Relaxed surfaces of Ge3Al4W6Si4 (I4/mmm)

Miller indices refer to the conventional cell with roughly a = 3.2 Å, c = 47.6 Å. A slab's termination, or an adsorbate's site, needn't be the most stable one. Unless it was free, the lattice is the bulk crystal's, which may come from another functional.

A (001) slab (8 Al, 6 Ge, 8 Si and 12 W atoms), relaxed in RPBE:
34
Lattice="3.2965 0 0 0 6.5929 0 0 0 38.1948" pbc="T T F"
Ge 0 6.59 7.118
Al 1.648 1.591 8.685
Al 1.648 4.996 8.685
W 0 3.294 10.177
W 0 6.59 10.21
Ge 1.648 1.63 11.511
Ge 1.648 4.958 11.511
Al 0 3.294 12.971
Al 0 6.591 12.987
W 1.648 1.65 14.445
W 1.648 4.939 14.445
Si 0 3.295 15.655
Si 0 6.591 15.657
Si 1.648 1.647 17.031
Si 1.648 4.945 17.031
W 0 0 18.308
W 0 3.297 18.306
W 1.648 1.648 19.887
W 1.648 4.944 19.889
Si 0 0.001 21.164
Si 0 3.296 21.164
Si 1.648 1.65 22.538
Si 1.648 4.946 22.54
W 0 3.303 23.75
W 0 6.591 23.75
Al 1.648 1.651 25.207
Al 1.648 4.947 25.224
Ge 0 0.018 26.684
Ge 0 3.283 26.684
W 1.648 1.651 27.985
W 1.648 4.947 28.018
Al 0 0.057 29.51
Al 0 3.245 29.51
Ge 1.648 1.651 31.077

A (001) slab with C added as an adsorbate (16 Al, 1 C, 12 Ge, 16 Si and 24 W atoms), relaxed in RPBE with the first 34 atoms held:
69
Lattice="6.5929 0 0 0 6.5929 0 0 0 38.1948" pbc="T T F"
Ge 0 6.59 5.868
Ge 3.296 6.59 5.868
Al 1.648 1.591 7.435
Al 4.945 1.591 7.435
Al 1.648 4.996 7.435
Al 4.945 4.996 7.435
W 0 3.294 8.927
W 3.296 3.294 8.927
W 0 6.59 8.96
W 3.296 6.59 8.96
Ge 1.648 1.63 10.261
Ge 4.945 1.63 10.261
Ge 1.648 4.958 10.261
Ge 4.945 4.958 10.261
Al 0 3.294 11.721
Al 3.296 3.294 11.721
Al 0 6.591 11.737
Al 3.296 6.591 11.737
W 1.648 1.65 13.195
W 4.945 1.65 13.195
W 1.648 4.939 13.195
W 4.945 4.939 13.195
Si 0 3.295 14.405
Si 3.296 3.295 14.405
Si 0 6.591 14.407
Si 3.296 6.591 14.407
Si 1.648 1.647 15.781
Si 4.945 1.647 15.781
Si 1.648 4.945 15.781
Si 4.945 4.945 15.781
W 0 0 17.058
W 3.296 0 17.058
W 0 3.297 17.056
W 3.296 3.297 17.056
W 1.648 1.649 18.64
W 4.945 1.649 18.64
W 1.648 4.945 18.642
W 4.945 4.945 18.642
Si 0 0.002 19.915
Si 3.297 0 19.913
Si 0 3.295 19.915
Si 3.296 3.297 19.914
Si 1.65 1.649 21.293
Si 4.942 1.649 21.293
Si 1.646 4.945 21.293
Si 4.947 4.945 21.293
W 0 0.005 22.506
W 0 3.293 22.506
W 3.296 3.301 22.501
W 3.296 6.589 22.501
Al 1.656 1.648 23.973
Al 4.937 1.649 23.973
Al 1.626 4.946 23.983
Al 4.966 4.945 23.983
Ge 3.296 3.312 25.403
Ge 3.296 6.578 25.403
Ge 0 0.064 25.453
Ge 0 3.234 25.453
W 1.723 1.648 26.777
W 4.87 1.648 26.775
W 1.616 4.945 26.792
W 4.977 4.945 26.792
Al 3.297 3.301 28.216
C 6.592 4.945 28.15
Al 3.297 6.589 28.217
Al 0.002 0.26 28.406
Al 0.002 3.038 28.405
Ge 4.684 1.649 29.848
Ge 1.917 1.649 29.855

A (001) slab (16 Al, 12 Ge, 16 Si and 24 W atoms), relaxed in RPBE with the first 34 atoms held:
68
Lattice="6.5929 0 0 0 6.5929 0 0 0 38.1948" pbc="T T F"
Ge 0 6.59 5.868
Ge 3.296 6.59 5.868
Al 1.648 1.591 7.435
Al 4.945 1.591 7.435
Al 1.648 4.996 7.435
Al 4.945 4.996 7.435
W 0 3.294 8.927
W 3.296 3.294 8.927
W 0 6.59 8.96
W 3.296 6.59 8.96
Ge 1.648 1.63 10.261
Ge 4.945 1.63 10.261
Ge 1.648 4.958 10.261
Ge 4.945 4.958 10.261
Al 0 3.294 11.721
Al 3.296 3.294 11.721
Al 0 6.591 11.737
Al 3.296 6.591 11.737
W 1.648 1.65 13.195
W 4.945 1.65 13.195
W 1.648 4.939 13.195
W 4.945 4.939 13.195
Si 0 3.295 14.405
Si 3.296 3.295 14.405
Si 0 6.591 14.407
Si 3.296 6.591 14.407
Si 1.648 1.647 15.781
Si 4.945 1.647 15.781
Si 1.648 4.945 15.781
Si 4.945 4.945 15.781
W 0 0 17.058
W 3.296 0 17.058
W 0 3.297 17.056
W 3.296 3.297 17.056
W 1.648 1.649 18.642
W 4.945 1.649 18.642
W 1.648 4.944 18.643
W 4.945 4.944 18.643
Si 0 0.001 19.914
Si 3.296 0 19.914
Si 0 3.296 19.915
Si 3.296 3.296 19.914
Si 1.65 1.648 21.292
Si 4.943 1.648 21.292
Si 1.645 4.945 21.292
Si 4.947 4.945 21.292
W 0 0 22.505
W 0 3.297 22.505
W 3.296 3.304 22.504
W 3.296 6.585 22.504
Al 1.659 1.648 23.963
Al 4.933 1.648 23.963
Al 1.64 4.945 23.978
Al 4.953 4.945 23.978
Ge 0 0.042 25.439
Ge 0 3.254 25.438
Ge 3.296 3.31 25.442
Ge 3.296 6.579 25.442
W 1.683 1.648 26.74
W 4.909 1.648 26.74
W 1.598 4.945 26.772
W 4.995 4.944 26.772
Al 0 0.097 28.28
Al 0 3.2 28.28
Al 3.296 3.306 28.253
Al 3.296 6.583 28.253
Ge 1.794 1.648 29.818
Ge 4.801 1.648 29.817

A (001) slab with O added as an adsorbate (16 Al, 12 Ge, 1 O, 16 Si and 24 W atoms), relaxed in RPBE with the first 34 atoms held:
69
Lattice="6.5929 0 0 0 6.5929 0 0 0 38.1948" pbc="T T F"
Ge 0 6.59 5.868
Ge 3.296 6.59 5.868
Al 1.648 1.591 7.435
Al 4.945 1.591 7.435
Al 1.648 4.996 7.435
Al 4.945 4.996 7.435
W 0 3.294 8.927
W 3.296 3.294 8.927
W 0 6.59 8.96
W 3.296 6.59 8.96
Ge 1.648 1.63 10.261
Ge 4.945 1.63 10.261
Ge 1.648 4.958 10.261
Ge 4.945 4.958 10.261
Al 0 3.294 11.721
Al 3.296 3.294 11.721
Al 0 6.591 11.737
Al 3.296 6.591 11.737
W 1.648 1.65 13.195
W 4.945 1.65 13.195
W 1.648 4.939 13.195
W 4.945 4.939 13.195
Si 0 3.295 14.405
Si 3.296 3.295 14.405
Si 0 6.591 14.407
Si 3.296 6.591 14.407
Si 1.648 1.647 15.781
Si 4.945 1.647 15.781
Si 1.648 4.945 15.781
Si 4.945 4.945 15.781
W 0 0 17.058
W 3.296 0 17.058
W 0 3.297 17.056
W 3.296 3.297 17.056
W 1.648 1.649 18.642
W 4.945 1.649 18.642
W 1.648 4.945 18.643
W 4.945 4.945 18.643
Si 0 0 19.915
Si 3.296 0.001 19.913
Si 0 3.298 19.915
Si 3.296 3.297 19.914
Si 1.646 1.649 21.291
Si 4.946 1.649 21.291
Si 1.654 4.946 21.292
Si 4.939 4.946 21.292
W 3.296 0.007 22.502
W 0 3.304 22.505
W 3.296 3.291 22.502
W 0 6.588 22.505
Al 1.634 1.649 23.965
Al 4.959 1.649 23.965
Al 1.649 4.946 23.974
Al 4.944 4.946 23.974
Ge 3.296 0.036 25.401
Ge 3.296 3.263 25.401
Ge 0 0.027 25.457
Ge 0 3.272 25.457
W 1.649 1.649 26.759
W 4.944 1.649 26.758
W 1.743 4.946 26.753
W 4.85 4.946 26.753
O 0 4.945 28.249
Al 3.297 0.111 28.259
Al 3.297 3.188 28.257
Al 0 0.206 28.406
Al 0 3.092 28.405
Ge 1.719 1.65 29.941
Ge 4.874 1.65 29.941
